Relaxed point defects in Se3In2 (R-3m)

Each is one defect in a periodic cell, named by the atoms that it adds and removes. Nearby atoms may have rearranged, and its site needn't be the most stable one. Unless it was free, the lattice is the bulk crystal's, which may come from another functional.

One Se vacancy (In20Se29, charge +2), relaxed in r2SCAN+rVV10:
49
Lattice="-9.896 3.4281 0 -3.9584 -4.5708 -9.3661 -5.9376 -5.7135 9.3661" pbc="T T T"
In -11.788 -2.364 -7.529
In -7.805 -2.263 -7.351
Se -13.783 -3.491 -6.195
Se -5.919 -3.514 -6.066
Se -9.841 -3.426 -6.141
Se -12.001 -0.159 -6.064
Se -7.823 -4.646 -3.298
Se -5.909 -1.29 -3.269
Se -11.845 -4.585 -3.195
Se -15.72 -4.492 -3.222
Se -9.961 -1.2 -3.249
In -9.845 -5.765 -1.984
In -17.696 -5.728 -1.976
In -7.929 -2.382 -1.941
In -9.885 1.091 -1.924
In -13.838 -5.729 -1.823
In -11.67 -2.409 -1.67
In -6.155 -5.81 -1.635
In -3.975 -2.025 -1.599
Se -13.851 -3.078 -0.247
Se -5.944 -3.371 -0.148
Se -11.986 0.091 -0.143
Se -8.078 0.224 -0.071
Se -10.228 -10.067 -0.026
Se -8.151 -6.647 -0.004
Se -16.038 -6.503 0.044
Se -9.792 -3.264 -0.001
Se -4.271 0.153 0
Se -12.117 -6.608 0.125
In -13.771 -1.182 1.749
In -9.762 -1.192 1.839
In -9.924 -8.093 1.938
In -7.896 -4.649 1.91
In -1.85 -1.166 1.856
In -5.799 -1.135 1.907
In -11.843 -4.683 2.021
In -15.917 -4.763 2.1
Se -5.859 -5.798 3.095
Se -3.844 -2.36 3.122
Se -11.803 -2.321 3.112
Se -7.78 -2.328 3.153
Se -9.843 -5.798 3.274
Se -13.858 -5.725 3.38
Se -7.965 -6.992 6.111
Se -5.849 -3.485 6.086
Se -13.828 -3.436 6.116
Se -9.875 -3.444 6.203
In -7.842 -4.658 7.314
In -11.91 -4.707 7.375

One Se vacancy (In20Se29, charge +3, atomic moments summing to 0.7 μB), relaxed in r2SCAN+rVV10:
49
Lattice="-9.896 3.4281 0 -3.9584 -4.5708 -9.3661 -5.9376 -5.7135 9.3661" pbc="T T T"
In -11.756 -2.374 -7.528
In -7.789 -2.255 -7.341
Se -13.775 -3.469 -6.203
Se -5.898 -3.508 -6.064
Se -9.814 -3.432 -6.126
Se -11.981 -0.159 -6.037
Se -7.81 -4.656 -3.31
Se -5.914 -1.302 -3.284
Se -9.978 -1.21 -3.25
Se -11.857 -4.587 -3.199
Se -15.734 -4.523 -3.202
In -9.845 -5.768 -2.014
In -17.727 -5.744 -1.953
In -7.929 -2.388 -1.951
In -9.882 1.1 -1.932
In -13.836 -5.744 -1.825
In -11.693 -2.416 -1.667
In -6.157 -5.826 -1.637
In -3.995 -2.034 -1.598
Se -13.867 -3.076 -0.242
Se -11.993 0.09 -0.162
Se -5.952 -3.367 -0.132
Se -8.085 0.223 -0.079
Se -10.235 -10.048 -0.045
Se -8.177 -6.637 -0.008
Se -9.78 -3.248 -0.019
Se -4.283 0.154 0.002
Se -12.144 -6.593 0.147
Se -16.057 -6.503 0.079
In -13.767 -1.181 1.746
In -9.753 -1.173 1.83
In -1.843 -1.147 1.841
In -9.899 -8.087 1.948
In -7.896 -4.632 1.908
In -5.784 -1.153 1.895
In -15.901 -4.753 2.126
In -11.849 -4.693 2.055
Se -5.856 -5.781 3.1
Se -3.818 -2.353 3.123
Se -11.788 -2.314 3.101
Se -7.775 -2.311 3.157
Se -9.823 -5.791 3.288
Se -13.859 -5.728 3.422
Se -7.978 -7.012 6.102
Se -5.848 -3.49 6.061
Se -13.831 -3.438 6.105
Se -9.887 -3.456 6.197
In -7.84 -4.658 7.278
In -11.921 -4.723 7.361

One In vacancy (In19Se30, charge -3), loosely relaxed in r2SCAN+rVV10:
49
Lattice="-9.896 3.4281 0 -3.9584 -4.5708 -9.3661 -5.9376 -5.7135 9.3661" pbc="T T T"
In -11.849 -2.283 -7.593
In -7.891 -2.275 -7.551
Se -13.821 -3.374 -6.171
Se -9.869 -3.369 -6.174
Se -5.918 -3.404 -6.161
Se -11.849 0.015 -6.237
Se -7.913 -4.655 -3.277
Se -15.913 -4.579 -3.263
Se -11.844 -4.563 -3.223
Se -9.818 -1.22 -3.188
Se -5.881 -1.117 -3.201
Se -13.799 -1.167 -3.13
In -9.88 -5.728 -1.854
In -13.883 -5.631 -1.921
In -7.818 -2.39 -1.907
In -9.943 1.076 -1.873
In -17.848 -5.72 -1.826
In -5.933 -5.742 -1.835
In -11.809 -2.312 -1.767
In -3.943 -2.292 -1.812
Se -13.923 -3.627 -0.083
Se -6.09 -3.425 -0.111
Se -11.663 0.051 -0.072
Se -9.863 -10.217 0.013
Se -15.862 -6.896 -0.005
Se -11.855 -6.926 -0.019
Se -7.935 -6.851 -0.049
Se -9.998 -3.464 -0.001
Se -3.878 0.024 -0.001
Se -7.779 0.008 0.056
In -9.902 -7.998 1.781
In -11.87 -4.406 1.933
In -5.937 -1.129 1.938
In -7.772 -4.583 1.974
In -15.765 -4.434 1.96
In -10.079 -1.152 1.98
In -2.084 -1.182 2.003
Se -4.033 -2.49 2.974
Se -9.88 -5.702 3.122
Se -13.808 -5.729 3.187
Se -5.812 -5.636 3.201
Se -12.091 -2.176 3.157
Se -7.988 -2.247 3.189
Se -5.963 -3.441 6.149
Se -7.939 -6.85 6.161
Se -13.898 -3.463 6.211
Se -9.946 -3.397 6.198
In -7.942 -4.552 7.529
In -11.902 -4.572 7.593

One In vacancy (In19Se30, charge -2, atomic moments summing to 0.6 μB), relaxed in r2SCAN+rVV10:
49
Lattice="-9.896 3.4281 0 -3.9584 -4.5708 -9.3661 -5.9376 -5.7135 9.3661" pbc="T T T"
In -11.844 -2.25 -7.588
In -7.899 -2.219 -7.537
Se -5.967 -3.515 -6.241
Se -9.875 -3.384 -6.187
Se -13.858 -3.338 -6.18
Se -11.786 0.071 -6.232
Se -5.894 -1.118 -3.278
Se -15.904 -4.564 -3.226
Se -11.892 -4.587 -3.213
Se -7.917 -4.623 -3.248
Se -9.834 -1.205 -3.139
Se -13.808 -1.127 -3.089
In -17.865 -5.717 -1.899
In -13.908 -5.671 -1.861
In -7.795 -2.34 -1.895
In -3.897 -2.191 -1.943
In -9.889 -5.683 -1.83
In -5.951 -5.722 -1.789
In -11.829 -2.346 -1.793
In -9.916 1.123 -1.845
Se -13.922 -3.611 -0.057
Se -6.148 -3.423 -0.076
Se -3.786 -0.183 -0.065
Se -15.71 -6.994 -0.007
Se -11.83 -7.007 0.004
Se -19.547 -6.787 -0.043
Se -7.891 -6.81 -0.005
Se -10.096 -3.493 0.025
Se -7.713 0.002 0.017
Se -11.621 0.077 -0.018
In -9.909 -8.051 1.789
In -7.816 -4.555 1.87
In -15.714 -4.367 1.93
In -6.046 -1.132 1.904
In -11.826 -4.426 2.002
In -2.209 -1.353 1.96
In -10.15 -1.136 2.002
Se -9.831 -5.753 3.146
Se -4.213 -2.5 3.117
Se -13.808 -5.7 3.222
Se -5.761 -5.496 3.206
Se -8.082 -2.253 3.177
Se -12.14 -2.195 3.214
Se -7.827 -6.804 6.091
Se -13.876 -3.476 6.173
Se -9.935 -3.419 6.188
Se -5.986 -3.386 6.176
In -11.903 -4.578 7.548
In -7.949 -4.545 7.528

One interstitial Se atom (In20Se31, charge -2), relaxed in r2SCAN+rVV10:
51
Lattice="-9.896 3.4281 0 -3.9584 -4.5708 -9.3661 -5.9376 -5.7135 9.3661" pbc="T T T"
In -11.77 -2.297 -7.541
In -7.843 -2.297 -7.249
In -5.979 -5.606 -7.126
Se -9.886 -3.502 -6.174
Se -13.802 -3.421 -6.189
Se -11.8 -0.048 -6.125
Se -6.019 -3.446 -5.519
Se -11.98 -4.372 -3.38
Se -6.047 -1.096 -3.309
Se -15.815 -4.58 -3.174
Se -9.915 -1.129 -3.206
Se -7.96 -4.592 -3.117
Se -13.936 -1.173 -3.091
In -10.075 -5.632 -2.113
In -4.024 -2.242 -2.009
In -17.755 -5.759 -1.852
In -13.783 -5.679 -1.892
In -9.727 1.163 -1.938
In -7.918 -2.256 -1.815
In -11.875 -2.202 -1.756
In -6.031 -5.787 -1.695
Se -11.758 -6.239 -0.207
Se -4.438 -0.408 -0.156
Se -9.332 3.117 -0.139
Se -15.523 -6.972 0.043
Se -7.852 -7.018 0.026
Se -6.167 -3.573 0.045
Se -13.912 -3.312 0.006
Se -9.926 -3.237 -0.011
Se -7.977 -0.12 -0.044
Se -12.002 0.045 0.021
Se -11.848 -9.145 0.607
In -15.855 -4.551 1.746
In -9.951 -1.089 1.714
In -11.856 -4.467 1.8
In -6.013 -1.235 1.824
In -13.852 -1.119 1.777
In -7.891 -4.6 1.859
In -10.022 -8.124 2.33
Se -9.903 -5.674 3.185
Se -5.904 -5.723 3.195
Se -13.838 -5.633 3.15
Se -7.994 -2.27 3.176
Se -11.869 -2.231 3.171
Se -4.039 -2.323 3.253
Se -13.696 -3.428 6.048
Se -7.86 -6.907 6.133
Se -9.882 -3.414 6.136
Se -5.881 -3.438 6.111
In -7.886 -4.579 7.26
In -11.844 -4.591 7.533

One interstitial In atom (In21Se30, charge +3), relaxed in r2SCAN+rVV10:
51
Lattice="-9.896 3.4281 0 -3.9584 -4.5708 -9.3661 -5.9376 -5.7135 9.3661" pbc="T T T"
In -11.857 -2.354 -7.585
In -7.984 -2.172 -7.524
Se -11.981 0.057 -6.364
Se -5.867 -3.343 -6.303
Se -13.792 -3.392 -6.135
Se -9.882 -3.368 -6.147
In -3.957 -2.29 -4.693
Se -15.836 -4.556 -3.306
Se -11.873 -4.517 -3.269
Se -7.885 -4.544 -3.309
Se -9.83 -1.203 -3.223
Se -5.819 -1.204 -3.019
Se -13.806 -1.054 -3.044
In -17.804 -5.735 -1.985
In -13.859 -5.692 -2.012
In -9.879 -5.687 -2
In -5.989 -5.733 -1.936
In -9.826 1.029 -1.867
In -7.916 -2.383 -1.81
In -11.756 -2.321 -1.813
In -3.908 -2.293 -1.391
Se -11.989 -6.796 -0.074
Se -7.893 -6.813 -0.097
Se -9.944 3.356 -0.105
Se -15.912 -6.815 -0.014
Se -9.868 -3.466 0.028
Se -13.871 -3.38 -0.041
Se -7.797 -0.041 -0.011
Se -5.956 -3.481 0.072
Se -11.737 -0.06 0.052
Se -3.862 0.068 0.086
In -9.935 -7.995 1.374
In -15.821 -4.481 1.79
In -11.98 -4.538 1.793
In -1.901 -1.181 1.849
In -7.857 -4.55 1.922
In -13.869 -1.179 1.978
In -9.894 -1.167 1.999
In -5.944 -1.12 1.973
Se -9.935 -5.804 3.027
Se -13.905 -5.655 3.205
Se -3.908 -2.266 3.197
Se -5.965 -5.748 3.289
Se -11.878 -2.341 3.255
Se -7.913 -2.298 3.291
Se -13.868 -3.485 6.122
Se -9.958 -3.464 6.111
Se -5.985 -3.455 6.144
Se -7.982 -6.942 6.278
In -7.994 -4.533 7.488
In -11.897 -4.499 7.555

One interstitial In atom (In21Se30, charge +1), relaxed in r2SCAN+rVV10:
51
Lattice="-9.896 3.4281 0 -3.9584 -4.5708 -9.3661 -5.9376 -5.7135 9.3661" pbc="T T T"
Se -13.394 -1.292 -9.352
In -11.88 -2.358 -7.391
In -8.174 -2.047 -7.263
Se -5.912 -3.45 -6.763
Se -9.912 -3.463 -6.001
Se -11.679 -0.106 -6.025
Se -13.756 -3.515 -5.942
Se -11.892 -4.628 -3.25
Se -5.991 -1.304 -3.284
Se -7.936 -4.613 -3.091
Se -13.824 -1.105 -3.142
Se -9.908 -1.147 -3.09
Se -15.842 -4.555 -3.028
In -17.843 -5.79 -1.894
In -11.881 -2.404 -1.887
In -13.821 -5.787 -1.839
In -9.945 -5.765 -1.83
In -5.882 -5.64 -1.78
In -7.932 -2.306 -1.763
In -3.952 -2.221 -1.847
In -9.871 1.149 -1.759
In -11.851 -9.148 -0.159
Se -11.893 -6.405 0.022
Se -6.068 -3.494 0.026
Se -10.006 -3.292 0.041
Se -13.902 -3.206 0.029
Se -4.404 -0.125 -0.044
Se -8.115 -6.887 0.134
Se -15.613 -6.809 0.077
Se -8.002 -0.061 0.065
Se -11.917 0.3 0.093
In -15.773 -4.577 1.816
In -7.899 -4.568 1.836
In -9.877 -1.147 1.831
In -13.931 -1.151 1.863
In -5.982 -1.127 1.916
In -11.837 -4.47 1.97
In -9.537 -7.863 2.205
In -1.965 -1.517 2.208
Se -5.976 -5.758 3.214
Se -7.923 -2.303 3.209
Se -11.899 -2.158 3.212
Se -4.082 -2.34 3.323
Se -13.815 -5.557 3.367
Se -9.874 -5.596 3.353
Se -7.875 -7.093 6.005
Se -5.763 -3.353 5.987
Se -10.09 -3.341 5.951
Se -13.824 -3.5 6.158
In -7.929 -4.601 6.466
In -11.862 -4.716 7.37

One interstitial In atom (In21Se30, charge +2, atomic moments summing to 0.7 μB), relaxed in r2SCAN+rVV10:
51
Lattice="-9.896 3.4281 0 -3.9584 -4.5708 -9.3661 -5.9376 -5.7135 9.3661" pbc="T T T"
In -11.872 -2.369 -7.404
In -8.18 -2.039 -7.212
Se -5.912 -3.444 -6.731
Se -9.906 -3.483 -5.988
Se -11.692 -0.129 -6.018
Se -13.744 -3.511 -5.941
Se -5.983 -1.314 -3.304
Se -11.895 -4.63 -3.249
Se -7.922 -4.637 -3.098
Se -9.892 -1.158 -3.072
Se -13.822 -1.126 -3.145
Se -15.842 -4.55 -3.025
In -17.837 -5.787 -1.902
In -11.882 -2.406 -1.881
In -3.962 -2.255 -1.854
In -13.831 -5.764 -1.828
In -9.942 -5.746 -1.83
In -5.877 -5.648 -1.77
In -7.911 -2.335 -1.795
In -9.871 1.144 -1.773
In -11.855 -9.134 -0.132
Se -4.323 -0.103 -0.116
Se -11.892 -6.473 -0.017
Se -6.06 -3.449 0.025
Se -8.131 -6.885 0.143
Se -15.639 -6.806 0.115
Se -10.029 -3.308 0.054
Se -13.9 -3.22 0.051
Se -7.955 -0.002 0.091
Se -11.903 0.288 0.094
In -15.779 -4.586 1.837
In -7.902 -4.562 1.825
In -13.918 -1.154 1.89
In -9.875 -1.147 1.853
In -5.968 -1.124 1.905
In -11.835 -4.45 1.978
In -9.538 -7.847 2.244
In -1.958 -1.522 2.221
Se -5.987 -5.754 3.206
Se -7.914 -2.302 3.206
Se -11.893 -2.155 3.243
Se -4.089 -2.334 3.326
Se -9.875 -5.575 3.362
Se -13.799 -5.538 3.376
Se -7.888 -7.104 6.006
Se -5.777 -3.352 6.004
Se -10.111 -3.325 5.978
Se -13.832 -3.49 6.147
In -7.949 -4.605 6.301
In -11.888 -4.736 7.347
Se -15.458 -2.41 9.312

Se in place of one In atom (In19Se31, charge +1), loosely relaxed in r2SCAN+rVV10:
50
Lattice="-9.896 3.4281 0 -3.9584 -4.5708 -9.3661 -5.9376 -5.7135 9.3661" pbc="T T T"
Se -13.68 -1.186 -9.329
In -11.817 -2.209 -7.451
In -7.915 -2.17 -7.414
Se -9.849 -3.522 -6.195
Se -6 -3.526 -6.208
Se -13.843 -3.345 -6.161
Se -11.823 0.085 -6.119
Se -5.979 -1.065 -3.354
Se -11.96 -4.551 -3.202
Se -7.942 -4.583 -3.18
Se -9.873 -1.186 -3.213
Se -15.86 -4.557 -3.131
Se -13.87 -1.107 -3.106
In -3.917 -2.117 -2.192
In -17.887 -5.674 -1.854
In -9.971 -5.636 -1.86
In -11.851 -2.282 -1.854
In -7.832 -2.265 -1.896
In -9.896 1.105 -1.875
In -13.886 -5.714 -1.8
In -5.987 -5.706 -1.786
Se -3.868 -0.376 -0.13
Se -7.808 -0.131 -0.056
Se -11.868 -7.077 0.018
Se -13.861 -3.593 0.045
Se -10.049 -3.577 0.029
Se -6.15 -3.519 0.022
Se -11.609 -0.062 -0.009
Se -15.716 -7.06 0.065
Se -7.848 -6.948 0.063
In -5.984 -1.191 1.749
In -1.959 -1.193 1.729
In -15.813 -4.505 1.834
In -7.967 -4.517 1.776
In -9.875 -1.013 1.825
In -9.922 -8.055 1.858
In -11.883 -4.483 1.886
Se -13.885 -1.129 2.07
Se -9.877 -5.712 3.169
Se -3.979 -2.413 3.221
Se -7.996 -2.257 3.183
Se -13.842 -5.614 3.257
Se -5.828 -5.576 3.292
Se -11.987 -2.131 3.298
Se -7.766 -6.738 6.053
Se -13.874 -3.398 6.202
Se -9.95 -3.403 6.156
Se -5.964 -3.338 6.186
In -11.904 -4.554 7.499
In -7.946 -4.512 7.487

In in place of one Se atom (In21Se29, charge +1), relaxed in r2SCAN+rVV10:
50
Lattice="-9.896 3.4281 0 -3.9584 -4.5708 -9.3661 -5.9376 -5.7135 9.3661" pbc="T T T"
In -11.952 -2.29 -7.352
In -7.915 -2.115 -7.324
Se -5.907 -3.488 -6.366
Se -9.887 -3.396 -6.129
Se -13.929 -3.414 -6.038
Se -11.93 -0.008 -5.985
Se -15.589 -4.491 -3.284
Se -9.909 -1.438 -3.29
Se -6.11 -1.077 -3.29
Se -11.991 -4.585 -3.156
Se -13.819 -1.027 -3.16
Se -7.919 -4.646 -3.136
In -17.876 -5.247 -2.625
In -10.257 0.899 -2.425
In -4.039 -2.096 -2.087
In -13.818 -5.864 -1.757
In -9.975 -5.676 -1.832
In -5.856 -5.668 -1.847
In -11.939 -2.334 -1.803
In -7.874 -2.341 -1.753
Se -8.037 -7.509 -0.102
Se -11.455 0.182 -0.087
Se -6.02 -3.705 0.031
Se -9.842 -3.497 0.026
Se -13.758 -3.295 0.016
Se -3.944 -0.374 -0.016
Se -7.713 -0.224 0.042
Se -15.453 -6.885 0.127
Se -11.706 -6.779 0.068
In -11.89 -4.512 1.821
In -15.938 -4.737 1.903
In -7.933 -4.387 1.926
In -13.999 -1.286 1.911
In -2.088 -1.339 1.907
In -5.94 -1.087 1.892
In -9.901 -1.042 1.853
In -9.822 -7.805 2.028
Se -6.08 -5.833 3.163
Se -4.057 -2.409 3.215
Se -11.883 -2.218 3.167
Se -9.902 -5.553 3.259
Se -13.832 -5.545 3.326
Se -7.969 -2.162 3.258
Se -8.025 -6.708 5.898
Se -6.208 -3.237 5.878
Se -9.885 -3.584 6.34
Se -14.031 -3.305 6.801
In -7.735 -4.647 7.65
In -11.832 -4.678 7.73
In -15.361 -2.373 9.185

In in place of one Se atom (In21Se29, charge +3), relaxed in r2SCAN+rVV10:
50
Lattice="-9.896 3.4281 0 -3.9584 -4.5708 -9.3661 -5.9376 -5.7135 9.3661" pbc="T T T"
In -11.855 -2.225 -7.57
In -7.969 -2.158 -7.586
Se -11.971 0.048 -6.191
Se -13.829 -3.261 -6.11
Se -9.87 -3.257 -6.116
Se -5.922 -3.335 -6.125
In -13.885 -0.946 -4.223
Se -11.88 -4.407 -3.361
Se -15.73 -4.411 -3.286
Se -7.77 -4.523 -3.233
Se -9.928 -1.122 -3.156
Se -5.897 -1.206 -3.108
In -9.884 -5.615 -2.14
In -17.642 -5.691 -2.001
In -13.772 -5.65 -1.992
In -9.832 1.183 -1.891
In -7.922 -2.285 -1.798
In -3.901 -2.11 -1.67
In -6.143 -5.832 -1.579
In -11.667 -2.415 -1.633
Se -12.29 -0.266 -0.151
Se -9.976 -3.81 -0.054
Se -13.878 -3.675 -0.109
Se -7.872 -7.234 0.017
Se -15.951 -7.083 -0.042
Se -11.94 -7.143 -0.002
Se -6.121 -3.654 0.038
Se -10.097 3.16 -0.021
Se -8.196 -0.221 0.107
Se -4.165 -0.095 0.082
In -9.966 -7.852 1.832
In -15.822 -4.496 1.841
In -11.866 -4.477 1.892
In -13.878 -0.998 1.928
In -1.98 -1.006 1.86
In -7.841 -4.489 2.04
In -5.911 -0.966 1.986
In -9.748 -1.072 2.089
Se -13.857 -5.64 3.181
Se -9.88 -5.633 3.225
Se -11.818 -2.172 3.155
Se -3.893 -2.17 3.219
Se -5.852 -5.706 3.253
Se -7.784 -2.221 3.348
Se -13.783 -3.441 6.127
Se -9.802 -3.39 6.127
Se -5.849 -3.415 6.139
Se -7.934 -6.881 6.152
In -11.751 -4.52 7.442
In -7.807 -4.559 7.468

In in place of one Se atom (In21Se29, charge +5), loosely relaxed in r2SCAN+rVV10:
50
Lattice="-9.896 3.4281 0 -3.9584 -4.5708 -9.3661 -5.9376 -5.7135 9.3661" pbc="T T T"
In -7.64 -2.115 -7.235
Se -13.551 -3.226 -6.749
In -11.319 -1.929 -6.48
Se -5.677 -3.606 -6.363
Se -9.454 -3.523 -5.998
Se -11.831 0.385 -5.747
Se -6.094 -1.379 -3.574
Se -9.926 -1.444 -3.402
Se -11.934 -4.683 -3.214
Se -7.899 -4.696 -3.206
Se -15.842 -4.507 -3.088
Se -13.72 -1.083 -3.096
In -10.52 0.947 -2.978
In -4.057 -2.099 -2.108
In -9.914 -5.733 -1.901
In -5.841 -5.606 -1.862
In -7.938 -2.415 -1.932
In -13.91 -5.693 -1.776
In -11.857 -2.454 -1.844
In -17.773 -5.377 -1.61
Se -7.198 -0.401 -0.189
Se -3.768 -0.186 -0.23
Se -11.273 0.294 -0.242
Se -10.007 -3.316 -0.071
Se -12.302 -6.877 0.021
Se -8.358 -6.822 0.135
Se -6.017 -3.724 0.059
Se -13.896 -3.416 0.081
In -8.842 1.557 0.056
Se -16.38 -6.72 0.344
In -2.15 -1.225 1.587
In -11.982 -4.395 1.846
In -9.975 -1.296 1.782
In -15.788 -4.533 1.949
In -14.023 -1.195 1.884
In -7.827 -4.507 2.027
In -5.929 -1.145 2.031
In -9.803 -7.759 2.113
Se -10.006 -5.44 3.21
Se -3.9 -2.318 3.151
Se -7.975 -2.171 3.25
Se -11.954 -2.1 3.212
Se -5.933 -5.726 3.357
Se -13.827 -5.561 3.383
Se -8.255 -6.457 5.804
Se -10.196 -3.309 6.094
Se -6.014 -3.536 6.332
Se -14.278 -3.392 6.91
In -12.022 -4.827 7.025
In -8.21 -4.386 7.462

In in place of one Se atom (In21Se29, charge -1), relaxed in r2SCAN+rVV10:
50
Lattice="-9.896 3.4281 0 -3.9584 -4.5708 -9.3661 -5.9376 -5.7135 9.3661" pbc="T T T"
In -7.881 -2.25 -7.508
In -11.775 -2.383 -7.413
Se -5.881 -3.41 -6.229
Se -11.913 -0.002 -6.229
Se -9.808 -3.467 -6.125
Se -13.86 -3.438 -6.15
Se -5.956 -1.164 -3.251
Se -15.847 -4.556 -3.175
Se -11.908 -4.592 -3.186
Se -7.928 -4.581 -3.232
Se -9.911 -1.207 -3.228
Se -13.853 -1.131 -3.207
In -9.891 -5.711 -1.864
In -5.94 -5.67 -1.851
In -7.899 -2.313 -1.866
In -3.972 -2.26 -1.868
In -17.782 -5.669 -1.804
In -13.876 -5.703 -1.809
In -11.896 -2.308 -1.841
In -9.899 0.983 -1.821
Se -5.918 -3.416 -0.056
Se -4.066 0.002 -0.059
Se -11.874 -6.779 -0.017
Se -7.889 -6.731 0.014
Se -13.885 -3.439 0.043
Se -9.909 -3.43 -0.003
Se -11.915 -0.127 -0.019
Se -7.923 -0.079 0
In -0.008 -0.001 -0.006
Se -15.743 -6.858 0.056
In -9.893 -7.836 1.812
In -7.893 -4.546 1.829
In -13.855 -1.184 1.842
In -5.921 -1.151 1.802
In -2.012 -1.187 1.798
In -15.815 -4.589 1.86
In -11.893 -4.535 1.851
In -9.904 -1.141 1.857
Se -13.834 -5.689 3.241
Se -5.942 -5.72 3.202
Se -9.882 -5.643 3.216
Se -11.866 -2.269 3.225
Se -7.889 -2.265 3.178
Se -3.949 -2.297 3.167
Se -9.985 -3.384 6.115
Se -5.933 -3.414 6.141
Se -7.875 -6.845 6.22
Se -13.911 -3.444 6.22
In -8.019 -4.464 7.404
In -11.91 -4.603 7.501

In in place of one Se atom (In21Se29, charge -3), relaxed in r2SCAN+rVV10:
50
Lattice="-9.896 3.4281 0 -3.9584 -4.5708 -9.3661 -5.9376 -5.7135 9.3661" pbc="T T T"
In -7.948 -2.261 -7.517
In -12.007 -2.241 -7.382
Se -9.949 -3.408 -6.184
Se -6.005 -3.359 -6.082
Se -13.938 -3.499 -6.005
Se -11.797 0.048 -6.016
Se -15.807 -4.592 -3.173
Se -11.881 -4.562 -3.176
Se -7.941 -4.555 -3.18
Se -5.969 -1.172 -3.206
Se -13.896 -1.139 -3.178
Se -9.917 -1.143 -3.177
In -17.817 -5.741 -1.925
In -9.901 -5.747 -1.854
In -9.926 1.189 -1.923
In -13.827 -5.745 -1.786
In -5.969 -5.714 -1.818
In -11.903 -2.274 -1.821
In -7.934 -2.271 -1.802
In -3.954 -2.25 -1.847
Se -15.701 -6.825 0.014
Se -11.851 -6.754 -0.025
Se -7.84 -6.757 0.007
Se -13.864 -3.421 0.008
Se -9.902 -3.43 -0.006
Se -5.938 -3.432 -0.021
Se -11.962 -0.099 -0.015
Se -7.953 -0.1 0.016
Se -4.106 -0.027 -0.023
In -15.836 -4.602 1.837
In -11.861 -4.584 1.789
In -7.888 -4.577 1.809
In -13.828 -1.14 1.81
In -9.891 -1.102 1.846
In -5.969 -1.107 1.779
In -9.866 -8.046 1.919
In -1.975 -1.112 1.921
Se -13.824 -5.681 3.198
Se -9.875 -5.709 3.164
Se -5.901 -5.715 3.171
Se -11.852 -2.299 3.166
Se -7.914 -2.292 3.169
Se -3.987 -2.262 3.164
Se -7.992 -6.9 6.006
Se -5.853 -3.352 5.998
Se -13.79 -3.493 6.078
Se -9.845 -3.443 6.175
In -7.786 -4.608 7.369
In -11.843 -4.591 7.507
In -5.946 -5.711 9.363

In in place of one Se atom (In21Se29, charge +2, atomic moments summing to 0.6 μB), relaxed in r2SCAN+rVV10:
50
Lattice="-9.896 3.4281 0 -3.9584 -4.5708 -9.3661 -5.9376 -5.7135 9.3661" pbc="T T T"
In -7.888 -2.122 -7.319
In -11.839 -2.361 -7.218
Se -5.886 -3.494 -6.35
Se -13.917 -3.401 -6.054
Se -9.79 -3.445 -6.047
Se -11.91 -0.01 -6.02
Se -15.602 -4.46 -3.293
Se -9.908 -1.417 -3.27
Se -6.124 -1.095 -3.288
Se -12.01 -4.591 -3.157
Se -13.809 -1.027 -3.163
Se -7.937 -4.65 -3.127
In -17.871 -5.254 -2.612
In -10.253 0.907 -2.36
In -4.047 -2.101 -2.1
In -5.86 -5.644 -1.854
In -13.868 -5.838 -1.754
In -9.998 -5.678 -1.846
In -11.937 -2.341 -1.806
In -7.888 -2.346 -1.75
Se -8.012 -7.491 -0.106
Se -3.862 -0.317 -0.075
Se -11.459 0.152 -0.062
Se -11.711 -6.899 0
Se -6.027 -3.686 0.032
Se -9.871 -3.511 0.047
Se -13.759 -3.318 0.026
Se -7.674 -0.165 0.083
Se -15.487 -6.933 0.151
In -15.912 -4.71 1.88
In -11.881 -4.475 1.861
In -7.925 -4.396 1.933
In -13.999 -1.285 1.91
In -2.067 -1.314 1.872
In -9.924 -1.068 1.879
In -5.933 -1.096 1.907
In -9.824 -7.828 1.99
Se -6.075 -5.829 3.172
Se -9.902 -5.586 3.238
Se -4.032 -2.395 3.185
Se -11.905 -2.202 3.212
Se -13.822 -5.546 3.309
Se -7.968 -2.164 3.263
Se -8.011 -6.694 5.928
Se -6.226 -3.277 5.9
Se -10.006 -3.513 6.239
Se -14.03 -3.313 6.735
In -7.936 -4.554 7.561
In -11.863 -4.674 7.692
In -15.283 -2.384 9.203

In in place of one Se atom (In21Se29, charge -2, atomic moments summing to 0.6 μB), relaxed in r2SCAN+rVV10:
50
Lattice="-9.896 3.4281 0 -3.9584 -4.5708 -9.3661 -5.9376 -5.7135 9.3661" pbc="T T T"
In -7.933 -2.255 -7.517
In -11.95 -2.295 -7.419
Se -9.922 -3.42 -6.185
Se -5.946 -3.385 -6.176
Se -13.913 -3.49 -6.051
Se -11.857 0.039 -6.109
Se -15.824 -4.581 -3.176
Se -11.9 -4.582 -3.181
Se -7.927 -4.569 -3.199
Se -9.92 -1.201 -3.222
Se -5.962 -1.167 -3.229
Se -13.88 -1.137 -3.199
In -17.813 -5.687 -1.868
In -9.9 -5.724 -1.86
In -3.968 -2.263 -1.858
In -9.921 1.051 -1.894
In -13.851 -5.73 -1.792
In -5.95 -5.702 -1.835
In -11.908 -2.297 -1.836
In -7.916 -2.292 -1.833
Se -15.702 -6.832 0.023
Se -11.835 -6.75 0.007
Se -7.867 -6.749 0.023
Se -13.879 -3.424 0.023
Se -9.901 -3.429 -0.004
Se -5.92 -3.429 -0.034
Se -11.932 -0.106 -0.03
Se -7.965 -0.103 -0.016
Se -4.1 -0.021 -0.03
In -15.825 -4.589 1.847
In -11.879 -4.561 1.825
In -7.884 -4.555 1.826
In -13.846 -1.151 1.826
In -5.944 -1.123 1.786
In -9.873 -7.906 1.887
In -1.982 -1.166 1.861
In -9.893 -1.127 1.852
Se -13.833 -5.685 3.223
Se -9.872 -5.652 3.212
Se -5.916 -5.716 3.192
Se -11.867 -2.283 3.189
Se -7.895 -2.272 3.174
Se -3.97 -2.273 3.168
Se -5.88 -3.362 6.042
Se -7.935 -6.893 6.097
Se -13.851 -3.467 6.169
Se -9.872 -3.431 6.172
In -7.844 -4.558 7.405
In -11.859 -4.595 7.507
In -5.944 -5.711 9.361
